Relaxed crystal structures

Th2Al2C3 (Pnnm), relaxed in r2SCAN:
{"group": "Pnnm", "cell": {"a": 5.435, "b": 11.592, "c": 3.51}, "sites": [["Th", "4g", 0.3242, 0.3506, 0], ["Al", "4g", 0.3144, 0.0851, 0], ["C", "2a", 0, 0, 0], ["C", "4g", 0.1682, 0.6878, 0]]}

Mo3Al2C (P4132), relaxed in r2SCAN:
{"group": "P4_132", "cell": {"a": 6.853}, "sites": [["Mo", "12d", 0.125, 0.2015, 0.4515], ["Al", "8c", 0.0668, 0.0668, 0.0668], ["C", "4a", 0.375, 0.375, 0.375]]}

DyAl3C3 (P63/mmc), relaxed in r2SCAN:
{"group": "P6_3/mmc", "cell": {"a": 3.419, "c": 17.266}, "sites": [["Dy", "2a", 0, 0, 0], ["Al", "2c", "1/3", "2/3", 0.25], ["Al", "4f", "1/3", "2/3", 0.6341], ["C", "2d", "1/3", "2/3", 0.75], ["C", "4f", "1/3", "2/3", 0.0933]]}
